Relaxed point defects in Y3ONS2 (C2/m)

Each is one defect in a periodic cell, named by the atoms that it adds and removes. Nearby atoms may have rearranged, and its site needn't be the most stable one. Unless it was free, the lattice is the bulk crystal's, which may come from another functional.

One interstitial N atom (N9O8S16Y24, charge -2, atomic moments summing to 0.6 μB), loosely relaxed in r2SCAN:
57
Lattice="-7.5664 5.7383 -0.0171 -1.5978 3.8255 9.3859 7.5664 9.5639 0.0171" pbc="T T T"
Y -1.794 1.912 0.489
Y -1.774 5.74 0.531
Y -1.73 9.573 0.486
Y -1.746 13.363 0.455
O 0.347 1.943 1.329
O 0.39 5.74 1.3
O 0.4 9.559 1.289
O 0.372 13.348 1.317
S -4.583 5.761 1.425
S -4.558 9.552 1.389
S 3.041 7.655 1.459
S 3.042 11.441 1.477
N 5.813 9.542 1.631
N -1.775 3.846 1.823
N -1.73 7.662 1.808
N -1.749 11.451 1.821
Y 0.345 3.826 2.465
Y 0.402 7.656 2.451
Y 0.391 11.465 2.461
Y 0.218 15.303 2.614
Y -3.518 11.452 3.04
Y -3.553 3.845 3.057
Y -3.488 7.649 3.07
Y 4.409 9.552 3.276
S 1.22 5.734 4.423
S -6.112 7.762 4.359
S 1.311 9.531 4.419
S 1.361 13.295 4.379
N -1.159 15.315 4.51
S -2.915 5.78 4.977
S -2.865 9.539 4.972
S -3.106 13.176 5.048
S 4.528 11.666 5.052
Y 1.776 15.299 6.226
Y 1.88 7.635 6.313
Y -5.665 9.582 6.316
Y 1.911 11.464 6.309
Y -1.881 15.297 6.71
Y -1.991 3.836 6.928
Y -1.985 7.649 6.932
Y -1.97 11.462 6.934
N 0.135 7.637 7.588
N -7.419 9.575 7.553
N 0.158 11.454 7.573
N 0.168 15.309 7.62
S -4.634 7.645 7.927
S 2.972 9.541 7.935
S 2.919 13.419 7.918
S -4.621 11.469 7.992
O -1.972 17.229 8.045
O -1.997 5.746 8.088
O -1.993 9.549 8.1
O -1.956 13.364 8.057
Y 0.13 5.724 8.906
Y 0.175 9.56 8.872
Y 0.18 13.396 8.87
Y 0.135 17.21 8.893

One interstitial S atom (N8O8S17Y24, charge -2), loosely relaxed in r2SCAN:
57
Lattice="-7.5664 5.7383 -0.0171 -1.5978 3.8255 9.3859 7.5664 9.5639 0.0171" pbc="T T T"
Y -1.733 13.354 0.433
Y -1.71 1.863 0.49
Y -1.694 5.697 0.495
Y -1.714 9.51 0.455
O 0.453 9.472 1.248
O 0.446 13.379 1.227
O 0.46 1.876 1.259
S -4.475 5.7 1.341
O 0.455 5.694 1.281
S -4.457 9.551 1.433
S 3.097 11.45 1.369
S 3.132 7.557 1.463
N -1.66 11.429 1.607
N -1.652 3.782 1.762
N -1.688 7.604 1.808
N 5.883 9.522 1.791
Y 0.464 3.787 2.426
Y 0.462 7.599 2.43
Y 0.444 11.43 2.377
Y 0.442 15.254 2.405
Y -3.398 3.789 3.039
Y -3.462 7.595 3.028
Y 4.109 9.527 3.064
Y -3.14 11.439 3.176
S 1.556 9.378 4.262
S 1.682 13.524 4.27
S 1.345 5.676 4.387
S -6.292 7.605 4.362
S -0.741 11.491 4.654
S -2.756 5.701 4.923
S 4.736 11.471 4.937
S -3.142 9.352 5.038
S -3.105 13.506 5.055
Y 1.638 11.437 6.142
Y -5.656 9.526 6.241
Y 1.945 7.619 6.263
Y 1.976 15.278 6.283
Y -1.953 3.788 6.882
Y -1.938 7.609 6.902
Y -1.941 11.439 6.933
Y -1.961 15.273 6.88
N 0.181 7.604 7.541
N -7.4 9.528 7.522
N 0.195 15.27 7.495
N 0.16 11.439 7.71
S -4.582 7.616 7.945
S 2.936 9.578 7.864
S -4.598 11.427 7.934
S 2.965 13.32 7.877
O -1.946 17.182 8.025
O -1.958 5.69 8.058
O -1.941 9.488 8.08
O -1.95 13.399 8.057
Y -7.356 11.441 8.808
Y 0.202 17.178 8.812
Y 0.242 9.512 8.875
Y 0.218 13.364 8.852

One interstitial S atom (N8O8S17Y24, charge -1, atomic moments summing to 0.7 μB), loosely relaxed in r2SCAN:
57
Lattice="-7.5664 5.7383 -0.0171 -1.5978 3.8255 9.3859 7.5664 9.5639 0.0171" pbc="T T T"
Y -1.734 13.37 0.426
Y -1.706 1.881 0.481
Y -1.705 5.688 0.503
Y -1.719 9.511 0.454
O 0.44 13.4 1.217
O 0.454 1.889 1.257
S -4.487 5.698 1.349
O 0.448 5.692 1.288
O 0.45 9.485 1.254
S -4.47 9.541 1.415
S 3.095 11.452 1.369
S 3.114 7.569 1.454
N -1.669 11.443 1.614
N -1.669 3.783 1.781
N -1.695 7.607 1.804
N 5.874 9.538 1.79
Y 0.455 11.457 2.318
Y 0.451 3.787 2.44
Y 0.444 7.593 2.428
Y 0.438 15.277 2.404
Y -3.417 3.796 3.048
Y -3.468 7.592 3.028
Y 4.12 9.532 3.035
Y -3.223 11.412 3.11
S 1.473 9.43 4.312
S 1.606 13.511 4.277
S 1.378 5.688 4.387
S -6.285 7.608 4.361
S -0.75 11.441 4.654
S -2.777 5.703 4.928
S 4.695 11.449 4.941
S -3.101 9.365 5.034
S -2.971 13.447 4.996
Y -5.644 9.511 6.243
Y 1.728 11.461 6.198
Y 1.951 7.609 6.291
Y 1.974 15.288 6.28
Y -1.945 3.785 6.868
Y -1.934 7.597 6.905
Y -1.938 15.281 6.881
Y -1.95 11.418 6.991
N 0.196 7.599 7.536
N -7.392 9.528 7.511
N 0.2 15.267 7.505
N 0.174 11.433 7.694
S -4.573 7.613 7.944
S 2.957 9.568 7.873
S -4.59 11.424 7.938
S 2.974 13.334 7.893
O -1.942 17.183 8.022
O -1.949 5.683 8.052
O -1.934 9.475 8.092
O -1.946 13.39 8.055
Y -7.355 11.431 8.811
Y 0.212 17.186 8.805
Y 0.24 9.505 8.882
Y 0.222 13.364 8.856

One interstitial Y atom (N8O8S16Y25, charge +3), relaxed in r2SCAN:
57
Lattice="-7.5664 5.7383 -0.0171 -1.5978 3.8255 9.3859 7.5664 9.5639 0.0171" pbc="T T T"
Y -1.827 1.923 0.445
Y -1.777 5.782 0.461
Y 5.742 7.588 0.478
Y -1.789 9.558 0.473
O 0.353 5.771 1.223
O 0.329 13.357 1.202
S -4.485 5.746 1.312
S -4.486 9.564 1.336
O 0.358 9.558 1.288
O 0.385 1.906 1.375
S 2.996 7.622 1.38
S 2.958 11.493 1.402
N -1.761 7.628 1.771
N -1.779 11.49 1.765
N -1.703 3.596 2.192
N 5.837 9.799 2.207
Y 0.639 4.01 2.333
Y 0.585 15.121 2.299
Y 0.339 7.676 2.447
Y 0.322 11.439 2.439
Y -3.725 3.913 3.07
Y -3.466 7.666 3.065
Y 3.787 9.478 3.076
Y -3.497 11.477 3.072
Y -1.139 1.91 3.515
S 1.308 5.729 4.364
S -6.162 7.644 4.352
S 1.213 9.566 4.411
S 1.245 13.402 4.371
S -2.897 9.563 4.942
S -2.958 5.729 4.976
S -2.972 13.405 4.956
S 4.383 11.492 5.065
Y 1.885 7.642 6.293
Y -5.659 9.584 6.299
Y 1.81 11.481 6.311
Y 1.914 15.277 6.316
Y -1.992 7.662 6.886
Y -2.025 11.479 6.885
Y -2.045 15.249 6.921
Y -2.03 3.863 6.952
N 0.124 7.642 7.537
N -7.452 9.562 7.497
N 0.089 11.494 7.549
N 0.112 15.287 7.482
S -4.637 11.47 7.95
S -4.622 7.647 7.988
O -2.026 9.563 8.049
S 2.904 9.577 7.953
S 2.923 13.39 8.035
O -2.043 17.2 8.04
O -2.012 5.747 8.117
O -2.025 13.386 8.067
Y 0.148 5.751 8.837
Y 0.146 9.583 8.788
Y 0.116 13.393 8.845
Y 0.129 17.173 8.762

One interstitial Y atom (N8O8S16Y25, charge +2, atomic moments summing to 0.7 μB), loosely relaxed in r2SCAN:
57
Lattice="-7.5664 5.7383 -0.0171 -1.5978 3.8255 9.3859 7.5664 9.5639 0.0171" pbc="T T T"
Y -1.823 1.926 0.44
Y -1.781 5.733 0.501
Y 5.753 7.627 0.504
Y -1.793 9.557 0.471
O 0.374 5.797 1.225
O 0.332 13.36 1.215
S -4.484 5.733 1.312
S -4.481 9.56 1.348
O 0.357 9.562 1.282
O 0.386 1.917 1.365
S 2.996 7.625 1.387
S 2.953 11.491 1.413
N -1.757 7.632 1.78
N -1.777 11.496 1.769
N -1.693 3.651 2.085
N 5.835 9.79 2.166
Y 0.609 4.004 2.316
Y 0.597 15.147 2.329
Y 0.329 11.449 2.439
Y 0.342 7.682 2.451
Y -3.684 3.878 3.108
Y -3.481 7.638 3.062
Y 3.815 9.485 3.08
Y -3.497 11.482 3.073
Y -1.142 1.927 3.506
S 1.304 5.719 4.361
S -6.174 7.639 4.351
S 1.204 9.567 4.413
S 1.212 13.401 4.391
S -2.897 9.555 4.935
S -2.95 5.727 4.983
S -2.98 13.399 4.968
S 4.381 11.465 5.069
Y 1.883 7.638 6.295
Y -5.663 9.573 6.286
Y 1.828 11.486 6.298
Y 1.903 15.284 6.311
Y -2.037 3.857 6.945
Y -1.999 7.661 6.894
Y -2.027 11.472 6.887
Y -2.053 15.269 6.915
N 0.12 7.637 7.541
N -7.455 9.556 7.487
N 0.089 11.49 7.549
N 0.107 15.298 7.495
S -4.639 11.458 7.944
S -4.624 7.648 7.975
S 2.904 9.573 7.958
S 2.918 13.394 8.019
O -2.045 17.208 8.048
O -2.007 5.734 8.103
O -2.026 9.559 8.058
O -2.025 13.384 8.062
Y 0.149 5.738 8.843
Y 0.154 9.585 8.791
Y 0.12 13.398 8.838
Y 0.131 17.181 8.779

O in place of one N atom (N7O9S16Y24, charge +1), relaxed in r2SCAN:
56
Lattice="-7.5664 5.7383 -0.0171 -1.5978 3.8255 9.3859 7.5664 9.5639 0.0171" pbc="T T T"
Y -1.759 1.913 0.515
Y -1.764 5.742 0.52
Y -1.758 9.564 0.513
Y -1.757 13.383 0.515
O 0.383 1.918 1.308
O 0.38 5.737 1.304
O 0.392 9.556 1.29
O 0.392 13.397 1.295
S -4.564 5.737 1.412
S 3.011 7.649 1.421
S -4.555 9.565 1.415
S 2.997 11.475 1.395
N -1.76 3.826 1.824
N -1.754 7.655 1.826
N 5.809 9.562 1.828
N -1.748 11.477 1.816
Y 0.366 3.828 2.469
Y 0.37 7.643 2.469
Y 0.37 11.471 2.465
Y 0.36 15.309 2.467
Y -3.512 3.82 3.059
Y -3.507 7.66 3.066
Y 4.057 9.565 3.078
Y -3.503 11.475 3.069
S 1.288 5.733 4.419
S -6.304 7.633 4.433
S 1.298 9.566 4.407
S 1.264 13.399 4.436
S -2.954 5.731 4.986
S -2.907 9.564 4.976
S 4.655 11.475 4.992
S -2.897 13.398 4.969
Y 1.903 7.645 6.306
Y -5.652 9.572 6.297
Y 1.9 11.468 6.305
Y 1.976 15.294 6.266
Y -1.957 3.823 6.921
Y -1.962 7.653 6.92
Y -1.969 11.473 6.917
Y -2.004 15.298 6.89
O 0.175 15.295 7.532
N 0.158 7.651 7.564
N -7.404 9.549 7.567
N 0.156 11.482 7.582
S -4.632 7.629 7.945
S 2.98 9.565 7.954
S -4.595 11.485 7.956
S 2.948 13.394 7.958
O -1.979 5.73 8.077
O -1.985 9.559 8.08
O -1.933 13.433 8.065
O -1.937 17.169 8.066
Y 0.168 5.746 8.877
Y 0.163 9.555 8.876
Y 0.179 13.349 8.892
Y 0.18 17.25 8.895

O in place of one Y atom (N8O9S16Y23, charge +1), loosely relaxed in r2SCAN:
56
Lattice="-7.5664 5.7383 -0.0171 -1.5978 3.8255 9.3859 7.5664 9.5639 0.0171" pbc="T T T"
Y -1.793 1.842 0.521
Y -1.802 5.754 0.543
Y -1.739 9.553 0.532
Y -1.754 13.371 0.553
O 0.341 1.891 1.346
O 0.32 5.723 1.335
O 0.395 9.473 1.311
S 2.939 11.46 1.295
O 0.358 13.45 1.315
S -4.591 9.54 1.447
S -4.585 5.771 1.466
S 2.982 7.579 1.469
N -1.834 3.789 1.764
N -1.793 7.668 1.833
N -1.741 11.443 1.83
N 5.767 9.534 1.916
Y 0.283 3.806 2.504
Y 0.307 7.601 2.539
Y 0.386 11.468 2.469
Y 0.319 15.306 2.589
Y -3.542 3.846 3.099
Y -3.511 7.631 3.143
Y 3.989 9.533 3.096
Y -3.512 11.431 3.091
S 1.376 5.717 4.417
S 1.259 9.567 4.437
S 1.292 13.314 4.356
S -6.346 7.67 4.46
S -2.461 5.697 4.814
S -2.913 9.553 5.018
S 4.589 11.463 4.986
S -2.927 13.371 4.982
Y 1.869 7.632 6.304
Y -5.684 9.547 6.286
Y 1.891 11.549 6.304
O 1.175 14.963 6.766
Y -1.989 3.84 6.913
Y -1.981 7.59 6.899
Y -1.965 11.462 6.936
Y -2.256 15.292 6.851
N 1.069 16.118 7.01
N 0.127 7.631 7.573
N -7.423 9.601 7.612
N 0.142 11.43 7.623
S -4.74 7.484 7.873
S 2.936 9.535 7.98
S -4.574 11.491 7.968
O -1.761 13.559 8.041
O -1.795 17.024 8.041
O -2.008 5.722 8.095
O -2.042 9.516 8.09
S 3.038 13.246 8.095
Y 0.139 5.768 8.922
Y 0.111 9.505 8.903
Y 0.263 13.169 9.02
Y 0.181 17.431 9.02

O in place of one Y atom (N8O9S16Y23, charge -1, atomic moments summing to 1.5 μB), loosely relaxed in r2SCAN:
56
Lattice="-7.5664 5.7383 -0.0171 -1.5978 3.8255 9.3859 7.5664 9.5639 0.0171" pbc="T T T"
Y -1.767 1.913 0.488
Y -1.777 5.719 0.491
Y -1.734 9.567 0.507
Y -1.718 13.429 0.521
O 0.389 1.915 1.267
O 0.377 5.745 1.293
O 0.421 9.512 1.281
S 3.015 11.477 1.348
O 0.414 13.454 1.268
S -4.546 5.78 1.428
S 3.013 7.634 1.448
S -4.53 9.579 1.392
N -1.756 3.807 1.81
N -1.77 7.679 1.795
N -1.712 11.479 1.803
N 5.827 9.578 1.899
Y 0.431 11.499 2.433
Y 0.372 3.808 2.477
Y 0.33 7.619 2.49
Y 0.393 15.34 2.532
Y -3.485 3.874 3.094
Y -3.494 7.649 3.114
Y 4.055 9.582 3.079
Y -3.47 11.468 3.059
S 1.388 13.315 4.252
S 1.432 5.747 4.39
S -6.266 7.687 4.353
S 1.308 9.58 4.409
S -2.452 5.741 4.809
S -2.872 9.589 4.978
S 4.63 11.489 4.993
S -2.906 13.414 4.97
Y 1.872 7.658 6.279
Y -5.635 9.466 6.27
Y 1.908 11.633 6.277
Y -1.98 3.861 6.908
Y -2.028 7.636 6.91
Y -1.95 11.503 6.919
O 0.807 14.605 6.856
Y -2.182 15.342 6.882
N 0.128 7.662 7.539
N 0.15 15.462 7.489
N -7.403 9.595 7.553
N 0.171 11.491 7.593
S 2.936 9.578 7.942
S -4.583 11.515 7.917
S -4.602 7.681 8.011
O -1.979 5.744 8.059
O -1.973 9.599 8.061
S 3.065 13.297 8.089
O -1.877 13.49 8.05
O -1.895 17.157 8.057
Y 0.167 5.773 8.853
Y 0.148 9.55 8.854
Y 0.263 13.277 8.94
Y 0.235 17.381 8.931

O in place of one Y atom (N8O9S16Y23, charge -3), loosely relaxed in r2SCAN:
56
Lattice="-7.5664 5.7383 -0.0171 -1.5978 3.8255 9.3859 7.5664 9.5639 0.0171" pbc="T T T"
Y -1.761 1.918 0.492
Y -1.753 5.723 0.491
Y 5.836 7.711 0.511
Y -1.738 9.575 0.518
O 0.412 1.912 1.257
O 0.409 5.757 1.285
O 0.426 9.546 1.298
O 0.409 13.446 1.27
S -4.519 5.769 1.419
S 3.037 7.657 1.442
S -4.517 9.578 1.39
S 3.079 11.48 1.444
N -1.72 3.82 1.812
N -1.745 7.673 1.804
N -1.711 11.5 1.808
N 5.85 9.586 1.899
Y 0.449 11.516 2.408
Y 0.405 3.812 2.456
Y 0.375 7.654 2.46
Y 0.421 15.32 2.511
Y -3.464 3.864 3.102
Y -3.48 7.638 3.101
Y 4.086 9.581 3.106
Y -3.457 11.492 3.054
S 1.446 13.324 4.233
S -6.228 7.696 4.316
S 1.438 5.745 4.385
S 1.328 9.587 4.406
S -2.466 5.764 4.819
S -2.866 9.583 4.965
S 4.692 11.494 4.994
S -2.908 13.382 4.971
Y 1.915 7.679 6.292
Y -5.64 9.444 6.281
Y 1.914 11.669 6.301
O 0.09 14.416 6.769
Y -1.995 3.862 6.912
Y -2.009 7.646 6.913
Y -1.931 11.509 6.929
Y -1.93 15.307 6.934
N 0.149 7.656 7.532
N -7.407 9.594 7.51
N 0.178 11.442 7.555
N 0.091 15.416 7.793
S 2.968 9.595 7.933
S -4.615 11.482 7.91
S -4.551 7.701 8.019
O -1.97 5.758 8.066
O -1.956 9.589 8.067
O -2.022 13.349 8.121
S 3.014 13.389 8.061
O -1.981 17.288 8.071
Y 0.18 5.744 8.826
Y 0.184 9.573 8.832
Y 0.232 13.419 8.822
Y 0.196 17.253 8.852

O in place of one Y atom (N8O9S16Y23, charge -5), loosely relaxed in r2SCAN:
56
Lattice="-7.5664 5.7383 -0.0171 -1.5978 3.8255 9.3859 7.5664 9.5639 0.0171" pbc="T T T"
Y -1.762 1.829 0.452
Y -1.764 9.597 0.484
Y -1.756 13.357 0.47
O 0.426 1.955 1.16
O 0.568 5.762 1.218
O 0.478 9.646 1.167
O 0.408 13.379 1.25
S -4.627 5.724 1.276
S 2.962 11.516 1.291
S 3.095 7.735 1.417
S -4.52 9.5 1.373
N 5.886 9.469 1.673
N -1.735 11.504 1.782
N -1.586 8.177 2.027
Y 0.398 7.598 2.332
Y 0.426 15.421 2.349
N -1.844 2.735 2.382
Y 0.407 11.476 2.378
Y -0.078 4.045 2.455
O -1.774 5.431 2.842
Y -3.163 7.308 2.936
Y -3.359 3.967 3.037
Y 4.248 9.828 2.984
Y -3.524 11.409 2.975
S 1.362 9.603 4.32
S 1.265 13.416 4.347
S 1.36 5.754 4.372
S -6.404 7.683 4.371
S -2.976 9.542 4.935
S -2.87 13.457 4.857
S 4.505 11.506 5.137
S -3.173 5.752 5.256
Y 1.896 7.664 6.236
Y 1.878 11.506 6.236
Y 1.843 15.366 6.239
Y -5.635 9.549 6.262
Y -1.984 3.849 6.908
Y -2.03 7.688 6.93
Y -2.004 11.444 6.889
Y -2.006 15.312 6.878
N 0.158 7.641 7.458
N -7.416 9.572 7.466
N 0.154 11.515 7.493
N 0.099 15.322 7.512
S -4.62 11.525 7.837
S -4.659 7.638 7.939
O -1.87 9.579 7.888
S 2.928 9.591 7.905
S 2.916 13.386 7.922
O -1.948 5.739 8.041
O -1.998 13.403 7.997
O -1.984 17.229 8.058
Y 0.208 5.771 8.828
Y 0.133 9.555 8.799
Y 0.169 13.42 8.793
Y 0.179 17.242 8.832

O in place of one Y atom (N8O9S16Y23, charge -2, atomic moments summing to 0.8 μB), loosely relaxed in r2SCAN:
56
Lattice="-7.5664 5.7383 -0.0171 -1.5978 3.8255 9.3859 7.5664 9.5639 0.0171" pbc="T T T"
Y -1.762 1.918 0.493
Y -1.761 5.723 0.493
Y 5.839 7.702 0.517
Y -1.726 9.58 0.511
O 0.407 1.916 1.26
O 0.398 5.754 1.291
O 0.439 9.542 1.29
O 0.421 13.444 1.258
S -4.527 5.771 1.422
S 3.034 7.648 1.441
S -4.517 9.583 1.391
S 3.059 11.48 1.428
N -1.733 3.817 1.81
N -1.748 7.679 1.799
N -1.709 11.498 1.806
N 5.846 9.58 1.893
Y 0.442 11.512 2.43
Y 0.393 3.812 2.465
Y 0.363 7.643 2.471
Y 0.414 15.331 2.516
Y -3.468 3.863 3.103
Y -3.481 7.649 3.101
Y 4.08 9.58 3.094
Y -3.459 11.487 3.063
S -6.241 7.697 4.333
S 1.424 13.333 4.251
S 1.432 5.742 4.381
S 1.324 9.586 4.413
S -2.453 5.762 4.81
S -2.866 9.583 4.971
S 4.675 11.487 4.999
S -2.902 13.404 4.974
Y 1.904 7.657 6.284
Y -5.637 9.465 6.275
Y 1.911 11.653 6.29
O 0.123 14.445 6.762
Y -1.993 3.869 6.911
Y -2.01 7.644 6.913
Y -1.943 11.513 6.936
Y -2.001 15.34 6.877
N 0.147 7.66 7.536
N -7.407 9.586 7.533
N 0.175 11.457 7.576
N 0.151 15.378 7.716
S 2.974 9.589 7.919
S -4.597 11.496 7.925
S -4.584 7.687 8.008
O -1.971 5.753 8.064
O -1.966 9.591 8.067
O -1.956 13.43 8.098
S 3.019 13.367 8.057
O -1.944 17.229 8.066
Y 0.18 5.757 8.838
Y 0.171 9.562 8.846
Y 0.271 13.344 8.88
Y 0.211 17.309 8.878

O in place of one Y atom (N8O9S16Y23, charge -4, atomic moments summing to 0.7 μB), loosely relaxed in r2SCAN:
56
Lattice="-7.5664 5.7383 -0.0171 -1.5978 3.8255 9.3859 7.5664 9.5639 0.0171" pbc="T T T"
Y -1.742 1.835 0.294
Y 5.83 7.687 0.415
Y -1.783 9.563 0.519
O 0.359 1.915 1.214
O 0.423 9.613 1.21
O 0.385 13.416 1.196
S 3.051 7.692 1.338
S -4.569 5.711 1.398
O 0.511 5.787 1.356
S -4.597 9.606 1.363
S 3.021 11.514 1.378
N -1.789 3.699 1.519
N 5.821 9.57 1.745
N -1.734 11.543 1.746
N -1.742 7.995 2.043
Y 0.328 7.657 2.399
Y 0.4 11.504 2.365
Y 0.412 15.349 2.381
Y 0.191 3.947 2.521
Y -3.568 7.69 2.975
Y 4.047 9.591 2.965
Y -3.501 11.504 2.994
Y -3.195 3.894 3.172
O -1.264 3.899 4.21
S -6.291 7.652 4.337
S 1.246 13.398 4.339
S 1.441 5.83 4.375
S 1.214 9.588 4.36
S -2.955 9.646 4.934
S -2.864 13.436 4.887
S -3.159 5.965 5.011
S 4.401 11.321 4.997
Y -5.586 9.599 6.235
Y 1.834 11.5 6.247
Y 1.867 15.333 6.22
Y 1.883 7.688 6.29
Y -1.787 3.862 6.485
Y -2.022 7.716 6.9
Y -2.033 11.477 6.917
Y -2.012 15.327 6.882
N -7.356 9.588 7.442
N 0.139 7.653 7.517
N 0.123 11.535 7.535
N 0.114 15.329 7.503
S 2.971 13.398 7.82
O -1.941 5.696 7.916
S -4.654 7.628 7.866
O -1.897 9.595 7.898
S 2.922 9.611 7.933
S -4.642 11.554 7.887
O -1.959 17.284 7.94
O -2.01 13.431 8.039
Y 0.164 5.74 8.801
Y 0.162 13.434 8.798
Y 0.184 17.272 8.78
Y 0.058 9.58 8.859

N in place of one Y atom (N9O8S16Y23, charge +2), loosely relaxed in r2SCAN:
56
Lattice="-7.5664 5.7383 -0.0171 -1.5978 3.8255 9.3859 7.5664 9.5639 0.0171" pbc="T T T"
Y -1.818 1.831 0.311
Y -1.79 9.633 0.308
Y 5.812 7.65 0.434
O 0.187 2.112 1.313
O 0.248 9.388 1.277
O 0.335 13.376 1.302
O 0.706 5.718 1.35
S 3.092 7.68 1.355
S -4.417 9.434 1.421
S 3.021 11.53 1.42
S -4.751 5.783 1.488
N 5.772 9.598 1.691
N -1.763 11.432 1.687
N -1.811 4.564 2.003
N -1.786 5.745 1.965
N -1.763 6.925 2.022
Y 0.616 3.912 2.438
Y 0.679 7.578 2.438
Y 0.311 11.422 2.402
Y 0.254 15.34 2.44
Y 4.078 9.574 3.033
Y -3.449 11.475 3.023
Y 3.616 13.433 3.236
Y -3.86 7.596 3.284
S 1.362 9.553 4.338
S 1.371 5.707 4.415
S -6.315 7.686 4.422
S 1.189 13.393 4.398
S -2.828 9.508 4.849
S 4.741 11.547 4.832
S -2.804 13.402 4.871
S -2.999 5.715 4.958
Y 1.929 7.623 6.298
Y 1.905 11.475 6.271
Y -5.567 9.585 6.408
Y 1.905 15.306 6.35
Y -1.908 3.812 6.845
Y -1.93 15.321 6.838
Y -1.965 7.688 6.923
Y -1.973 11.447 6.882
N 0.184 7.6 7.539
N -7.377 9.567 7.541
N 0.181 11.531 7.503
N 0.153 15.306 7.566
O -1.843 9.571 7.892
S 2.984 9.578 7.901
S 2.977 13.369 7.91
O -1.971 5.678 8.041
S -4.601 7.613 7.975
S -4.576 11.521 7.968
O -1.975 13.435 8.018
O -1.963 17.227 8.01
Y 0.158 5.739 8.845
Y 0.147 9.57 8.763
Y 0.148 13.376 8.81
Y 0.162 17.232 8.868

N in place of one Y atom (N9O8S16Y23, charge -2, atomic moments summing to 1.4 μB), loosely relaxed in r2SCAN:
56
Lattice="-7.5664 5.7383 -0.0171 -1.5978 3.8255 9.3859 7.5664 9.5639 0.0171" pbc="T T T"
Y -1.759 1.916 0.488
Y -1.76 5.72 0.496
Y 5.843 7.706 0.519
Y -1.743 9.568 0.524
O 0.405 1.909 1.264
O 0.396 5.752 1.295
O 0.425 9.529 1.299
O 0.416 13.448 1.256
S -4.527 5.766 1.424
S 3.024 7.652 1.449
S -4.522 9.577 1.39
S 3.052 11.476 1.391
N -1.728 3.811 1.809
N -1.759 7.673 1.807
N -1.708 11.497 1.802
N 5.84 9.581 1.899
Y 0.444 11.508 2.423
Y 0.395 3.808 2.469
Y 0.349 7.637 2.482
Y 0.41 15.325 2.521
Y -3.465 3.859 3.1
Y -3.489 7.644 3.113
Y 4.072 9.588 3.095
Y -3.46 11.474 3.055
S 1.461 13.309 4.213
S -6.236 7.692 4.328
S 1.437 5.752 4.39
S 1.309 9.585 4.415
S -2.452 5.749 4.816
S -2.864 9.589 4.976
S 4.663 11.487 5.005
S -2.929 13.393 4.974
Y 1.893 7.673 6.292
Y -5.635 9.451 6.273
Y 1.9 11.666 6.293
N 0.216 14.548 6.723
Y -1.982 3.855 6.915
Y -2.014 7.642 6.915
Y -1.944 11.51 6.936
Y -2.054 15.312 6.91
N 0.139 7.658 7.545
N -7.399 9.586 7.537
N 0.169 11.474 7.596
N 0.232 15.443 7.593
S 2.951 9.592 7.938
S -4.599 11.497 7.918
S -4.56 7.703 8.022
O -1.969 5.746 8.063
O -1.959 9.598 8.068
O -1.965 13.425 8.11
S 3.024 13.359 8.065
O -1.932 17.209 8.054
Y 0.177 5.752 8.844
Y 0.169 9.562 8.851
Y 0.235 13.341 8.897
Y 0.231 17.305 8.887

N in place of one Y atom (N9O8S16Y23, charge -4), loosely relaxed in r2SCAN:
56
Lattice="-7.5664 5.7383 -0.0171 -1.5978 3.8255 9.3859 7.5664 9.5639 0.0171" pbc="T T T"
Y -1.754 1.916 0.49
Y -1.752 5.727 0.492
Y 5.852 7.701 0.496
Y -1.742 9.585 0.534
O 0.419 1.921 1.251
O 0.407 5.762 1.297
O 0.408 9.516 1.337
O 0.405 13.469 1.255
S -4.514 5.769 1.406
S -4.52 9.577 1.4
S 3.09 11.479 1.431
S 3.032 7.653 1.465
N -1.71 3.825 1.805
N -1.757 7.665 1.818
N -1.713 11.512 1.827
N 5.846 9.594 1.907
Y 0.458 11.521 2.369
Y 0.407 3.82 2.455
Y 0.36 7.655 2.485
Y 0.42 15.324 2.497
Y -3.466 3.854 3.09
Y -3.491 7.633 3.104
Y 4.08 9.587 3.111
Y -3.458 11.495 3.068
S 1.486 13.344 4.151
S -6.232 7.708 4.306
S 1.428 5.756 4.401
S 1.308 9.619 4.429
S -2.473 5.764 4.82
S -2.866 9.577 4.972
S 4.656 11.506 4.998
S -2.946 13.372 4.975
Y 1.925 7.714 6.305
Y -5.642 9.444 6.285
Y 1.831 11.83 6.327
N 0.118 14.333 6.765
Y -1.982 3.846 6.91
Y -2.004 7.648 6.919
Y -1.92 11.534 6.948
Y -1.907 15.274 6.913
N 0.152 7.651 7.533
N -7.402 9.587 7.499
N 0.161 11.415 7.606
N 0.194 15.367 7.633
S 2.959 9.626 7.935
S -4.624 11.48 7.909
S -4.54 7.704 8.018
O -1.97 17.286 8.048
O -1.961 5.755 8.063
O -1.961 9.582 8.075
S 3.048 13.402 8.104
O -2.062 13.317 8.162
Y 0.186 5.727 8.816
Y 0.187 9.571 8.843
Y 0.188 17.151 8.817
Y 0.226 13.433 8.858

N in place of one Y atom (N9O8S16Y23, charge +1, atomic moments summing to 0.8 μB), relaxed in r2SCAN:
56
Lattice="-7.5664 5.7383 -0.0171 -1.5978 3.8255 9.3859 7.5664 9.5639 0.0171" pbc="T T T"
Y -1.812 1.858 0.334
Y -1.785 9.624 0.309
Y 5.802 7.657 0.44
O 0.202 2.102 1.299
O 0.733 5.711 1.312
S 3.098 7.683 1.349
O 0.255 9.396 1.261
O 0.325 13.373 1.291
S -4.795 5.781 1.403
S -4.396 9.419 1.393
S 3.023 11.546 1.416
N 5.775 9.609 1.697
N -1.758 11.429 1.682
N -1.692 4.515 2.187
N -1.646 6.902 2.217
N -2.022 5.716 2.253
Y 0.601 3.917 2.427
Y 0.632 7.546 2.418
Y 0.327 11.431 2.393
Y 0.271 15.346 2.434
Y 4.069 9.587 3.027
Y -3.46 11.457 3.003
Y -3.811 3.939 3.151
Y -3.732 7.53 3.194
S 1.358 9.554 4.329
S 1.395 5.712 4.405
S -6.283 7.678 4.388
S 1.226 13.4 4.37
S -2.84 9.505 4.839
S 4.723 11.551 4.845
S -2.812 13.399 4.855
S -3.089 5.719 5.077
Y 1.908 11.49 6.247
Y 1.922 7.629 6.285
Y 1.889 15.32 6.328
Y -5.576 9.568 6.371
Y -1.945 15.325 6.835
Y -1.933 3.818 6.851
Y -1.986 7.691 6.92
Y -1.977 11.448 6.862
N 0.173 7.6 7.518
N -7.389 9.566 7.506
N 0.179 11.541 7.482
N 0.134 15.31 7.564
O -1.841 9.58 7.873
S 2.978 9.578 7.893
S -4.582 11.518 7.937
S 2.958 13.38 7.922
S -4.616 7.624 7.982
O -1.983 13.431 8.003
O -1.979 17.23 8.01
O -1.976 5.684 8.052
Y 0.153 9.573 8.742
Y 0.156 5.734 8.829
Y 0.145 13.38 8.803
Y 0.153 17.239 8.855
